Relaxed surfaces of Ba2ZnS3 (Pnma)

Miller indices refer to the conventional cell with roughly a = 12.1 Å, b = 4.2 Å, c = 12.7 Å. A slab's termination, or an adsorbate's site, needn't be the most stable one. Unless it was free, the lattice is the bulk crystal's, which may come from another functional.

A (012) slab (24 Ba, 36 S and 12 Zn atoms), relaxed in r2SCAN:
72
Lattice="12.0955 0 0 0 15.2142 0 0 0 27.3289" pbc="T T F"
S 11.424 10.159 8.225
Zn 9.257 9.536 8.316
Ba 12.09 7.251 8.848
S 7.648 10.994 8.767
S 8.897 7.27 9.002
Ba 1.979 11.251 9.234
Ba 8.061 4.315 9.622
S 1.599 4.644 9.605
S 2.786 8.358 9.555
Ba 5.966 8.714 9.78
S 6.74 1.514 9.979
Zn 3.19 6.151 10.015
Zn 8.887 0.844 10.152
S 5.37 5.587 10.29
Ba 6.246 13.626 10.405
S 10.418 2.423 10.48
S 9.401 13.93 10.75
Ba 3.876 2.854 10.912
Ba 10.004 10.877 11.124
S 3.302 14.684 11.217
S 4.447 11.131 11.289
Zn 9.169 7.299 11.403
Ba 0.122 0.072 11.509
S 11.385 7.927 11.817
S 0.756 12.009 11.903
Ba 12.026 4.777 12.274
Zn 2.986 12.628 12.312
S 7.674 8.78 12.366
S 8.786 5.159 12.57
Ba 2.162 9.059 12.692
Ba 8.118 2.049 13.133
Zn 9.046 13.751 13.106
S 1.607 2.255 13.203
S 2.713 5.889 13.243
Ba 5.869 6.346 13.368
S 6.807 14.368 13.502
S 5.289 3.184 13.827
Ba 6.227 11.206 13.961
S 10.488 0.083 14.126
S 9.383 11.663 14.086
Ba 3.978 0.289 14.196
Zn 3.05 3.801 14.223
Ba 9.934 8.493 14.637
S 3.31 12.393 14.759
Zn 9.11 4.924 15.017
S 4.421 8.772 14.963
Ba 0.07 12.775 15.055
S 11.34 5.543 15.426
S 0.711 9.625 15.512
Ba 11.974 2.266 15.82
Zn 2.926 10.253 15.926
S 7.649 6.421 16.04
S 8.794 2.867 16.112
Ba 2.092 6.674 16.205
Ba 8.22 14.698 16.417
S 2.694 3.622 16.579
S 1.678 15.129 16.849
Ba 5.849 3.926 16.924
S 6.726 11.965 17.039
Zn 3.209 1.494 17.177
S 5.355 0.824 17.35
Zn 8.906 11.401 17.314
Ba 6.13 8.838 17.549
S 10.496 12.908 17.724
Ba 4.035 13.237 17.707
S 9.309 9.194 17.774
Ba 10.117 6.3 18.095
S 3.198 10.282 18.327
Ba 0.006 10.301 18.481
S 4.448 6.558 18.561
Zn 2.838 8.016 19.013
S 0.671 7.393 19.104

A (011) slab (24 Ba, 36 S and 12 Zn atoms), relaxed in r2SCAN:
72
Lattice="12.0955 0 0 0 13.3462 0 0 0 27.3725" pbc="T T F"
S 11.345 5.261 8.104
S 6.799 11.934 8.104
Zn 9.158 4.778 8.322
Zn 8.985 11.451 8.322
S 7.544 6.29 8.389
S 10.6 12.963 8.389
Ba 1.927 6.453 8.816
Ba 4.121 13.127 8.816
Ba 11.847 2.456 9.307
Ba 6.296 9.129 9.307
S 8.731 2.869 9.644
S 9.412 9.542 9.644
S 2.717 3.727 9.88
S 3.33 10.4 9.88
Ba 5.919 4.342 10.025
Ba 0.129 11.015 10.025
Ba 8.16 0.019 10.73
Ba 9.983 6.692 10.73
S 1.654 0.302 10.812
S 4.394 6.975 10.812
S 5.31 1.304 11.184
S 0.737 7.977 11.184
Zn 3.074 2.023 11.449
Zn 2.974 8.697 11.449
Zn 9.13 3.388 11.918
Zn 9.013 10.061 11.918
S 11.369 4.026 12.105
S 6.774 10.699 12.105
S 7.66 5.087 12.509
S 10.484 11.76 12.509
Ba 2.112 5.398 12.659
Ba 3.936 12.071 12.659
Ba 11.981 1.123 13.362
Ba 6.162 7.796 13.362
S 8.788 1.581 13.544
S 9.355 8.254 13.544
S 2.74 2.427 13.828
S 3.308 9.1 13.828
Ba 5.933 2.886 14.011
Ba 0.114 9.559 14.011
Ba 9.984 5.283 14.714
Ba 8.16 11.956 14.714
S 4.436 5.594 14.864
S 1.612 12.267 14.864
S 0.727 6.656 15.268
S 5.321 13.329 15.268
Zn 3.082 0.62 15.455
Zn 2.965 7.293 15.455
Zn 9.122 1.985 15.924
Zn 9.022 8.658 15.924
S 11.358 2.704 16.188
S 6.785 9.377 16.188
S 7.702 3.707 16.561
Ba 2.112 3.989 16.642
S 10.442 10.38 16.561
Ba 3.936 10.662 16.642
Ba 6.176 6.34 17.348
Ba 11.967 13.013 17.348
S 8.765 0.281 17.493
S 9.378 6.954 17.493
S 2.683 1.14 17.729
S 3.365 7.813 17.729
Ba 5.8 1.552 18.066
Ba 0.248 8.225 18.066
Ba 10.169 4.228 18.556
Ba 7.975 10.901 18.556
S 4.552 4.391 18.984
S 1.496 11.065 18.984
Zn 2.937 5.903 19.05
Zn 3.11 12.576 19.05
S 0.751 5.42 19.269
S 5.297 12.093 19.269
